Relaxed structures: P63/mmc Ti(10-11) on Pm-3m ScF3(110)

6 cells of Ti(10-11) on 4 of ScF3(110), with [1-10-1] along [1-11]; the film is strained by +1.7% and −2.8% in the plane and +0.6% along its normal. The learned potential PET-MAD placed the film on the substrate, for up to three pairs of terminations. DFT then relaxed up to 6 Å on each side of the interface, with the rest of the substrate held and the rest of the film rigid, and the same atoms of each slab alone.

The interface (F84Sc28Ti72), relaxed in r2SCAN+rVV10:
184
Lattice="4.0316 5.7015 0 -12.0947 5.7015 0 0 0 46.08" pbc="T T F"
F 0 0.717 6.871
F -8.063 6.419 6.871
F -4.032 6.419 6.871
F 0 6.419 6.871
Sc 0.005 0.013 8.559
F -10.074 5.467 8.588
F -6.043 5.467 8.588
F -2.011 5.467 8.588
F 2.02 5.467 8.588
Sc -8.058 5.714 8.559
Sc -4.026 5.714 8.559
Sc 0.005 5.714 8.559
F -8.064 4.084 9.79
F -4.032 4.084 9.79
F -0.001 4.084 9.79
F -8.064 9.786 9.79
F 0.001 1.382 9.964
F -8.062 7.084 9.964
F -4.03 7.084 9.964
F 0.001 7.084 9.964
Sc -4.029 2.854 11.35
Sc 0.003 2.854 11.35
Sc -8.06 8.555 11.35
Sc -4.029 8.555 11.35
F -6.045 2.85 11.375
F -2.013 2.85 11.375
F -10.076 8.552 11.375
F -6.045 8.552 11.375
F 0 1.425 12.766
F -8.063 4.276 12.766
F -4.032 4.276 12.766
F 0 4.276 12.766
F -8.063 7.127 12.766
F -4.032 7.127 12.766
F 0 7.127 12.766
F -8.063 9.978 12.766
Sc 0 0 14.192
F -10.079 5.701 14.192
Sc -8.063 5.702 14.192
F -6.047 5.702 14.192
Sc -4.032 5.702 14.192
F -2.016 5.702 14.192
Sc 0 5.701 14.192
F 2.016 5.702 14.192
F 0 1.425 15.617
F -8.063 4.276 15.617
F -4.032 4.276 15.617
F 0 4.276 15.617
F -8.063 7.127 15.617
F -4.032 7.127 15.617
F 0 7.127 15.617
F -8.063 9.978 15.617
F -6.047 2.851 17.043
Sc -4.032 2.851 17.043
F -2.016 2.851 17.043
Sc 0 2.851 17.043
F 2.016 2.851 17.043
Sc -8.063 8.552 17.043
F -6.047 8.552 17.043
Sc -4.032 8.552 17.043
F 0 1.425 18.468
F -8.063 4.276 18.468
F -4.032 4.276 18.468
F 0 4.276 18.468
F -8.063 7.127 18.468
F -4.032 7.127 18.468
F 0 7.127 18.468
F -8.063 9.978 18.468
Sc 0 0 19.893
F -10.079 5.701 19.893
Sc -8.063 5.702 19.893
F -6.047 5.702 19.893
Sc -4.032 5.702 19.893
F -2.016 5.702 19.893
Sc 0 5.701 19.893
F 2.016 5.702 19.893
F 0 1.425 21.319
F -8.063 4.276 21.319
F -4.032 4.276 21.319
F 0 4.276 21.319
F -8.063 7.127 21.319
F -4.032 7.127 21.319
F 0 7.127 21.319
F -8.063 9.978 21.319
Sc -4.046 2.85 22.75
Sc 0.004 2.885 22.75
F -6.033 3.005 22.658
F 2.009 2.978 22.661
Sc -8.075 8.519 22.717
Sc -4.01 8.528 22.73
F -2.012 2.818 22.798
F -6.051 8.467 22.787
F -3.648 6.996 23.94
F 0.151 1.4 24.095
F -0.147 7.026 24.068
F -8.425 7.179 24.194
F -7.981 9.893 24.168
F -8.103 4.061 24.303
F -4.006 4.123 24.313
F -0.004 4.203 24.313
F -6.086 5.923 24.532
Sc -7.866 5.696 25.443
Sc -4.291 5.782 25.415
Sc -11.878 5.641 25.46
Sc 0.103 5.767 25.62
F -2.133 5.668 25.707
F 2.162 5.355 25.834
F -9.941 5.269 25.858
F -4.367 7.79 26.318
F -3.234 1.966 26.463
F -9.969 7.942 26.516
F -0.551 1.581 26.679
Ti -2.195 5.634 27.737
Ti -1.78 2.837 27.82
Ti -8.439 8.328 27.774
Ti -2.986 8.469 27.828
Ti -5.617 7.611 27.936
Ti 2.958 5.543 27.967
Ti 0.972 1.994 28.143
Ti -6.298 10.472 28.078
Ti -0.305 7.523 28.198
Ti -7.415 5.632 28.253
Ti -4.814 4.728 28.36
Ti 0.23 4.708 28.602
Ti -9.158 6.693 30.022
Ti -3.818 6.803 30.029
Ti -4.465 9.517 30.014
Ti 2.346 3.708 30.067
Ti -3.031 3.786 30.094
Ti 1.599 6.657 30.092
Ti -7.073 8.632 30.264
Ti -0.398 2.869 30.405
Ti -5.812 3.018 30.405
Ti -11.787 5.802 30.43
Ti -1.194 5.943 30.475
Ti -6.416 5.843 30.585
Ti 0.762 4.888 32.229
Ti -3.921 2.047 32.313
Ti -9.969 4.867 32.282
Ti -4.563 4.891 32.294
Ti -10.643 7.718 32.317
Ti -5.27 7.776 32.325
Ti -1.242 1.22 32.661
Ti -7.289 4.071 32.661
Ti -1.914 4.071 32.661
Ti -7.961 6.922 32.661
Ti -2.585 6.922 32.661
Ti -8.633 9.773 32.661
Ti -5.413 3.13 34.529
Ti -0.037 3.13 34.529
Ti -11.46 5.981 34.529
Ti -6.085 5.981 34.529
Ti -0.709 5.981 34.529
Ti -6.757 8.832 34.529
Ti -2.737 2.308 34.893
Ti -8.784 5.159 34.893
Ti -3.409 5.159 34.893
Ti 1.967 5.159 34.893
Ti -9.456 8.009 34.893
Ti -4.081 8.009 34.893
Ti -0.845 1.375 36.737
Ti -6.892 4.226 36.737
Ti -1.517 4.226 36.737
Ti -7.564 7.076 36.737
Ti -2.189 7.076 36.737
Ti -8.236 9.927 36.737
Ti -4.235 3.374 37.175
Ti 1.14 3.374 37.175
Ti -10.283 6.225 37.175
Ti -4.907 6.225 37.175
Ti 0.468 6.225 37.175
Ti -5.579 9.075 37.175
Ti -2.264 2.493 38.83
Ti -8.311 5.344 38.83
Ti -2.936 5.344 38.83
Ti 2.44 5.344 38.83
Ti -8.983 8.194 38.83
Ti -3.607 8.194 38.83
Ti 0.393 1.684 39.22
Ti -5.654 4.535 39.22
Ti -0.279 4.535 39.22
Ti -6.326 7.386 39.22
Ti -0.951 7.386 39.22
Ti -6.998 10.237 39.22

The strained slab of P63/mmc Ti(10-11) alone (Ti72), relaxed in r2SCAN+rVV10:
72
Lattice="4.0316 5.7015 0 -12.0947 5.7015 0 0 0 25.6" pbc="T T F"
Ti -1.642 2.761 7.13
Ti -7.689 5.611 7.13
Ti -2.315 5.612 7.129
Ti 3.061 5.611 7.129
Ti -8.362 8.463 7.129
Ti -2.987 8.462 7.129
Ti 1.002 1.804 7.53
Ti -5.045 4.655 7.529
Ti 0.33 4.654 7.53
Ti -5.718 7.505 7.531
Ti -0.342 7.505 7.531
Ti -6.389 10.356 7.53
Ti -3.065 3.883 9.245
Ti 2.311 3.883 9.245
Ti -9.113 6.734 9.245
Ti -3.737 6.733 9.245
Ti 1.638 6.733 9.245
Ti -4.409 9.584 9.245
Ti -5.772 2.938 9.647
Ti -0.397 2.938 9.647
Ti -11.819 5.789 9.647
Ti -6.444 5.788 9.647
Ti -1.069 5.788 9.647
Ti -7.116 8.639 9.647
Ti -3.917 2.022 11.506
Ti -9.964 4.873 11.506
Ti -4.589 4.872 11.506
Ti 0.787 4.872 11.506
Ti -10.636 7.723 11.506
Ti -5.261 7.723 11.506
Ti -1.241 1.176 11.863
Ti -7.288 4.027 11.863
Ti -1.913 4.027 11.863
Ti -7.96 6.878 11.863
Ti -2.584 6.878 11.863
Ti -8.632 9.729 11.863
Ti -5.412 3.086 13.731
Ti -0.036 3.086 13.731
Ti -11.459 5.937 13.731
Ti -6.084 5.937 13.731
Ti -0.708 5.937 13.731
Ti -6.756 8.787 13.731
Ti -2.736 2.264 14.095
Ti -8.783 5.115 14.095
Ti -3.408 5.115 14.095
Ti 1.968 5.115 14.095
Ti -9.455 7.965 14.095
Ti -4.08 7.965 14.095
Ti -0.844 1.331 15.939
Ti -6.891 4.181 15.939
Ti -1.516 4.181 15.939
Ti -7.563 7.032 15.939
Ti -2.188 7.032 15.939
Ti -8.235 9.883 15.939
Ti -4.234 3.33 16.377
Ti 1.141 3.33 16.377
Ti -10.282 6.181 16.377
Ti -4.906 6.181 16.377
Ti 0.469 6.181 16.377
Ti -5.578 9.031 16.377
Ti -2.263 2.449 18.033
Ti -8.31 5.3 18.033
Ti -2.935 5.299 18.033
Ti 2.441 5.299 18.033
Ti -8.982 8.15 18.033
Ti -3.606 8.15 18.033
Ti 0.394 1.64 18.422
Ti -5.653 4.491 18.422
Ti -0.278 4.491 18.422
Ti -6.325 7.342 18.422
Ti -0.95 7.342 18.422
Ti -6.997 10.193 18.422
